Relaxed surfaces of Ti3Cu2O (P4132)

Miller indices refer to the conventional cell with roughly a = 6.7 Å. A slab's termination, or an adsorbate's site, needn't be the most stable one. Unless it was free, the lattice is the bulk crystal's, which may come from another functional.

A (110) slab with H added as an adsorbate (Cu16HO8Ti24), relaxed in RPBE with the first 32 atoms held:
49
Lattice="6.8 0 0 0 9.6169 0 0 0 24.3166" pbc="T T F"
O 2.55 1.202 6.229
Ti 3.164 3.213 6.754
Ti 1.936 8.808 6.754
Ti 2.55 6.011 7.035
Ti 4.277 0.863 7.241
Ti 0.823 1.541 7.241
O 4.353 4.81 7.218
O 0.747 7.212 7.218
Ti 5.95 6.011 7.731
Ti 5.389 3.191 8.179
Ti 6.511 8.831 8.179
Cu 1.165 4.105 8.366
Cu 3.935 7.916 8.366
O 5.95 1.202 8.484
Cu 2.176 0 9.178
Cu 2.924 2.404 9.178
Ti 3.69 5.205 9.31
Ti 1.41 6.816 9.31
Ti 4.81 0.396 10.102
Ti 0.29 2.008 10.102
Cu 6.324 4.809 10.234
Cu 5.576 7.213 10.234
Cu 4.624 3.078 10.908
O 2.55 6.011 10.908
Cu 0.476 8.943 10.908
Ti 1.99 4.002 11.304
Ti 3.11 8.019 11.304
Ti 2.55 1.202 11.7
O 4.25 0 12.11
O 0.85 2.404 12.11
Ti 4.25 5.6 12.11
Ti 0.85 6.421 12.11
Ti 5.946 1.209 12.547
Ti 6.486 3.989 12.888
Ti 5.429 8.04 12.865
Cu 3.845 3.066 13.315
O 5.948 6.016 13.316
Cu 1.259 8.954 13.319
Cu 2.16 4.819 13.953
Cu 2.948 7.205 13.962
Ti 3.646 0.158 14.099
Ti 1.478 2.209 14.092
Ti 4.634 5.298 14.779
Ti 0.46 6.727 14.778
Cu 6.337 0.037 14.896
Cu 5.55 2.373 14.911
Cu 0.297 4.189 15.536
Cu 4.832 7.792 15.549
H 5.786 6.295 16.028

A (110) slab with H added as an adsorbate (Cu16HO8Ti24), relaxed in RPBE with the first 30 atoms held:
49
Lattice="6.8 0 0 0 9.6169 0 0 0 24.3166" pbc="T T F"
Cu 0.273 4.22 6.275
Cu 4.827 7.801 6.275
Cu 6.351 0.032 6.909
Cu 5.549 2.372 6.909
Ti 4.641 5.293 7.05
Ti 0.459 6.728 7.05
Ti 3.626 0.209 7.727
Ti 1.474 2.195 7.727
Cu 2.16 4.816 7.854
Cu 2.94 7.205 7.854
Cu 3.846 3.07 8.504
O 5.95 6.011 8.506
Cu 1.254 8.951 8.504
Ti 6.489 3.987 8.925
Ti 5.411 8.034 8.925
Ti 5.95 1.202 9.296
O 4.25 0 9.707
O 0.85 2.404 9.707
Ti 4.25 5.6 9.707
Ti 0.85 6.421 9.707
Ti 2.55 1.202 10.117
Ti 1.99 4.002 10.513
Ti 3.11 8.019 10.513
Cu 4.624 3.078 10.908
O 2.55 6.011 10.908
Cu 0.476 8.943 10.908
Cu 6.324 4.809 11.583
Cu 5.576 7.213 11.583
Ti 4.81 0.396 11.715
Ti 0.29 2.008 11.715
Ti 3.713 5.194 12.494
Ti 1.399 6.802 12.512
Cu 2.877 2.42 12.592
Cu 2.211 9.612 12.608
O 5.929 1.227 13.317
Cu 3.943 7.912 13.417
Cu 1.16 4.137 13.452
Ti 5.396 3.211 13.645
Ti 6.546 8.863 13.589
Ti 5.92 6.036 14.09
Ti 4.247 0.867 14.538
O 0.715 7.24 14.529
Ti 0.814 1.531 14.579
O 4.344 4.818 14.608
Ti 2.592 6.054 14.888
Ti 3.124 3.239 15.005
Ti 1.999 8.685 15.11
O 2.527 1.167 15.547
H 2.53 7.304 16.343

A (110) slab with H added as an adsorbate (Cu16HO8Ti24), relaxed in RPBE with the first 30 atoms held:
49
Lattice="6.8 0 0 0 9.6169 0 0 0 24.3166" pbc="T T F"
Cu 0.273 4.22 6.275
Cu 4.827 7.801 6.275
Cu 6.351 0.032 6.909
Cu 5.549 2.372 6.909
Ti 4.641 5.293 7.05
Ti 0.459 6.728 7.05
Ti 3.626 0.209 7.727
Ti 1.474 2.195 7.727
Cu 2.16 4.816 7.854
Cu 2.94 7.205 7.854
Cu 3.846 3.07 8.504
O 5.95 6.011 8.506
Cu 1.254 8.951 8.504
Ti 6.489 3.987 8.925
Ti 5.411 8.034 8.925
Ti 5.95 1.202 9.296
O 4.25 0 9.707
O 0.85 2.404 9.707
Ti 4.25 5.6 9.707
Ti 0.85 6.421 9.707
Ti 2.55 1.202 10.117
Ti 1.99 4.002 10.513
Ti 3.11 8.019 10.513
Cu 4.624 3.078 10.908
O 2.55 6.011 10.908
Cu 0.476 8.943 10.908
Cu 6.324 4.809 11.583
Cu 5.576 7.213 11.583
Ti 4.81 0.396 11.715
Ti 0.29 2.008 11.715
Ti 3.721 5.201 12.489
Ti 1.379 6.82 12.489
Cu 2.885 2.414 12.609
Cu 2.215 9.607 12.609
O 5.95 1.202 13.33
Cu 1.176 4.13 13.438
Cu 3.924 7.891 13.438
Ti 5.386 3.18 13.619
Ti 6.514 8.841 13.619
Ti 5.95 6.011 14.094
Ti 4.23 0.875 14.542
Ti 0.87 1.529 14.542
O 4.365 4.805 14.563
O 0.735 7.216 14.563
Ti 2.55 6.011 14.878
Ti 3.141 3.286 15.075
Ti 1.959 8.735 15.075
O 2.55 1.202 15.583
H 2.55 6.011 16.694

A (110) slab with OH added as an adsorbate (Cu16HO9Ti24), relaxed in RPBE with the first 30 atoms held:
50
Lattice="6.8 0 0 0 9.6169 0 0 0 24.3166" pbc="T T F"
Cu 0.273 4.22 6.275
Cu 4.827 7.801 6.275
Cu 6.351 0.032 6.909
Cu 5.549 2.372 6.909
Ti 4.641 5.293 7.05
Ti 0.459 6.728 7.05
Ti 3.626 0.209 7.727
Ti 1.474 2.195 7.727
Cu 2.16 4.816 7.854
Cu 2.94 7.205 7.854
Cu 3.846 3.07 8.504
O 5.95 6.011 8.506
Cu 1.254 8.951 8.504
Ti 6.489 3.987 8.925
Ti 5.411 8.034 8.925
Ti 5.95 1.202 9.296
O 4.25 0 9.707
O 0.85 2.404 9.707
Ti 4.25 5.6 9.707
Ti 0.85 6.421 9.707
Ti 2.55 1.202 10.117
Ti 1.99 4.002 10.513
Ti 3.11 8.019 10.513
Cu 4.624 3.078 10.908
O 2.55 6.011 10.908
Cu 0.476 8.943 10.908
Cu 6.324 4.809 11.583
Cu 5.576 7.213 11.583
Ti 4.81 0.396 11.715
Ti 0.29 2.008 11.715
Ti 3.714 5.19 12.492
Ti 1.404 6.802 12.51
Cu 2.877 2.421 12.588
Cu 2.211 9.613 12.606
O 5.922 1.229 13.317
Cu 3.932 7.903 13.43
Cu 1.165 4.138 13.451
Ti 6.548 8.866 13.593
Ti 5.4 3.213 13.654
Ti 5.922 6.047 14.079
Ti 4.226 0.872 14.519
O 0.716 7.247 14.511
Ti 0.793 1.533 14.584
O 4.346 4.811 14.614
Ti 2.613 6.009 14.911
Ti 3.123 3.22 15.007
Ti 2.003 8.705 15.143
O 2.505 1.146 15.557
O 2.387 7.243 16.583
H 3.144 7.369 17.176

A (110) slab with OH added as an adsorbate (Cu16HO9Ti24), relaxed in RPBE with the first 32 atoms held:
50
Lattice="6.8 0 0 0 9.6169 0 0 0 24.3166" pbc="T T F"
O 2.55 1.202 6.229
Ti 3.164 3.213 6.754
Ti 1.936 8.808 6.754
Ti 2.55 6.011 7.035
Ti 4.277 0.863 7.241
Ti 0.823 1.541 7.241
O 4.353 4.81 7.218
O 0.747 7.212 7.218
Ti 5.95 6.011 7.731
Ti 5.389 3.191 8.179
Ti 6.511 8.831 8.179
Cu 1.165 4.105 8.366
Cu 3.935 7.916 8.366
O 5.95 1.202 8.484
Cu 2.176 0 9.178
Cu 2.924 2.404 9.178
Ti 3.69 5.205 9.31
Ti 1.41 6.816 9.31
Ti 4.81 0.396 10.102
Ti 0.29 2.008 10.102
Cu 6.324 4.809 10.234
Cu 5.576 7.213 10.234
Cu 4.624 3.078 10.908
O 2.55 6.011 10.908
Cu 0.476 8.943 10.908
Ti 1.99 4.002 11.304
Ti 3.11 8.019 11.304
Ti 2.55 1.202 11.7
O 4.25 0 12.11
O 0.85 2.404 12.11
Ti 4.25 5.6 12.11
Ti 0.85 6.421 12.11
Ti 5.953 1.203 12.559
Ti 6.473 3.993 12.882
Ti 5.43 8.026 12.868
Cu 3.875 3.117 13.258
O 5.949 6.012 13.3
Cu 1.228 8.898 13.256
Cu 2.154 4.822 13.942
Cu 2.946 7.203 13.958
Ti 3.569 0.22 14.117
Ti 1.553 2.173 14.121
Ti 4.64 5.304 14.763
Ti 0.461 6.716 14.758
Cu 6.309 -0.001 14.862
Cu 5.588 2.387 14.872
Cu 0.27 4.234 15.522
Cu 4.831 7.777 15.531
O 2.548 1.184 15.585
H 2.041 0.634 16.209

A (110) slab with S added as an adsorbate (Cu16O8STi24), relaxed in RPBE with the first 26 atoms held:
49
Lattice="6.8 0 0 0 9.6169 0 0 0 24.3166" pbc="T T F"
Cu 0.273 4.22 6.275
Cu 4.827 7.801 6.275
Cu 6.351 0.032 6.909
Cu 5.549 2.372 6.909
Ti 4.641 5.293 7.05
Ti 0.459 6.728 7.05
Ti 3.626 0.209 7.727
Ti 1.474 2.195 7.727
Cu 2.16 4.816 7.854
Cu 2.94 7.205 7.854
Cu 3.846 3.07 8.504
O 5.95 6.011 8.506
Cu 1.254 8.951 8.504
Ti 6.489 3.987 8.925
Ti 5.411 8.034 8.925
Ti 5.95 1.202 9.296
O 4.25 0 9.707
O 0.85 2.404 9.707
Ti 4.25 5.6 9.707
Ti 0.85 6.421 9.707
Ti 2.55 1.202 10.117
Ti 1.99 4.002 10.513
Ti 3.11 8.019 10.513
Cu 4.624 3.078 10.908
O 2.55 6.011 10.908
Cu 0.476 8.943 10.908
Cu 6.346 4.814 11.621
Cu 5.549 7.206 11.627
Ti 4.803 0.404 11.729
Ti 0.299 2.013 11.695
Ti 3.698 5.213 12.507
Ti 1.389 6.82 12.489
Cu 2.88 2.42 12.585
Cu 2.207 9.606 12.608
O 5.981 1.173 13.305
Cu 1.167 4.109 13.475
Cu 3.911 7.937 13.451
Ti 5.364 3.165 13.584
Ti 6.492 8.789 13.677
Ti 5.971 5.966 14.089
Ti 0.824 1.563 14.545
O 4.354 4.813 14.593
O 0.789 7.143 14.558
Ti 4.406 0.79 14.715
Ti 2.573 6.09 14.776
Ti 3.162 3.235 15.017
Ti 1.856 8.898 15.123
O 2.647 1.298 15.533
S 6.395 0.05 16.056

A (110) slab with S added as an adsorbate (Cu16O8STi24), relaxed in RPBE with the first 26 atoms held:
49
Lattice="6.8 0 0 0 9.6169 0 0 0 24.3166" pbc="T T F"
Cu 0.273 4.22 6.275
Cu 4.827 7.801 6.275
Cu 6.351 0.032 6.909
Cu 5.549 2.372 6.909
Ti 4.641 5.293 7.05
Ti 0.459 6.728 7.05
Ti 3.626 0.209 7.727
Ti 1.474 2.195 7.727
Cu 2.16 4.816 7.854
Cu 2.94 7.205 7.854
Cu 3.846 3.07 8.504
O 5.95 6.011 8.506
Cu 1.254 8.951 8.504
Ti 6.489 3.987 8.925
Ti 5.411 8.034 8.925
Ti 5.95 1.202 9.296
O 4.25 0 9.707
O 0.85 2.404 9.707
Ti 4.25 5.6 9.707
Ti 0.85 6.421 9.707
Ti 2.55 1.202 10.117
Ti 1.99 4.002 10.513
Ti 3.11 8.019 10.513
Cu 4.624 3.078 10.908
O 2.55 6.011 10.908
Cu 0.476 8.943 10.908
Cu 6.299 4.828 11.616
Cu 5.548 7.218 11.64
Ti 4.806 0.403 11.691
Ti 0.293 1.977 11.702
Ti 3.711 5.216 12.53
Ti 1.389 6.84 12.501
Cu 2.922 2.375 12.606
Cu 2.216 9.593 12.602
Cu 1.248 4.107 13.172
O 5.956 1.233 13.327
Cu 3.927 7.893 13.495
Ti 6.497 8.833 13.621
Ti 5.429 3.226 13.73
Ti 5.967 5.959 14.187
Ti 4.258 0.856 14.513
Ti 0.813 1.578 14.592
O 4.236 4.806 14.632
O 0.726 7.259 14.591
Ti 2.411 5.926 14.826
Ti 3.053 3.203 15.063
Ti 1.95 8.792 15.055
S 0.638 4.044 15.419
O 2.571 1.133 15.561

A (110) slab with Cu2TiO3 beyond the crystal's formula (Cu24O14Ti34, net moment 10.2 μB), relaxed in r2SCAN:
72
Lattice="6.6971 0 0 0 9.4827 0 0 0 28.9426" pbc="T T F"
O 3.781 4.563 7.52
O 1.243 7.28 7.522
Ti 2.513 5.921 7.903
Ti 3.245 2.965 8.361
Ti 1.779 8.879 8.361
O 2.512 1.181 8.468
Cu 0.554 4.102 8.706
Cu 4.468 7.741 8.707
Ti 4.766 5.108 9.263
Ti 0.256 6.735 9.261
Cu 5.563 2.391 9.357
Cu 6.157 9.452 9.357
Ti 3.691 0.396 10.03
Ti 1.332 1.964 10.031
Cu 2.196 4.739 10.289
Cu 2.827 7.103 10.29
Cu 3.808 3.027 10.924
O 5.861 5.921 10.915
Cu 1.215 8.816 10.924
Ti 6.379 3.928 11.357
Ti 5.341 7.913 11.357
Ti 5.86 1.18 11.71
Ti 4.142 5.508 12.049
Ti 0.882 6.334 12.049
O 0.859 2.364 12.086
O 4.164 9.478 12.086
Ti 2.512 1.18 12.47
Ti 1.965 3.931 12.945
Ti 3.058 7.911 12.945
Cu 4.547 3.042 13.28
O 2.512 5.921 13.308
Cu 0.477 8.8 13.279
Cu 6.223 4.746 13.96
Cu 5.498 7.096 13.96
Ti 4.711 0.383 14.086
Ti 0.312 1.977 14.086
Ti 3.661 5.124 14.857
Ti 1.363 6.718 14.857
Cu 2.149 0.005 14.983
Cu 2.874 2.355 14.983
O 5.86 1.18 15.635
Cu 1.198 4.058 15.663
Cu 3.825 7.784 15.663
Ti 5.314 3.17 15.998
Ti 6.407 8.672 15.997
Ti 5.86 5.921 16.473
Ti 4.23 0.767 16.894
Ti 0.793 1.593 16.894
O 4.208 4.737 16.857
O 0.816 7.106 16.857
Ti 2.512 5.921 17.233
Ti 3.031 3.172 17.585
Ti 1.993 8.67 17.585
O 2.512 1.18 18.027
Cu 0.46 4.074 18.018
Cu 4.563 7.768 18.019
Cu 5.545 2.362 18.654
Cu 6.175 9.481 18.652
Ti 4.681 5.137 18.912
Ti 0.342 6.705 18.912
Cu 2.215 4.709 19.585
Cu 2.809 7.132 19.585
Ti 3.604 0.365 19.682
Ti 1.418 1.993 19.68
Cu 3.903 2.999 20.236
Cu 1.12 8.842 20.235
O 5.86 5.92 20.475
Ti 6.593 4.136 20.582
Ti 5.128 7.704 20.582
Ti 5.861 1.18 21.04
O 0.432 2.538 21.422
O 4.592 9.303 21.42
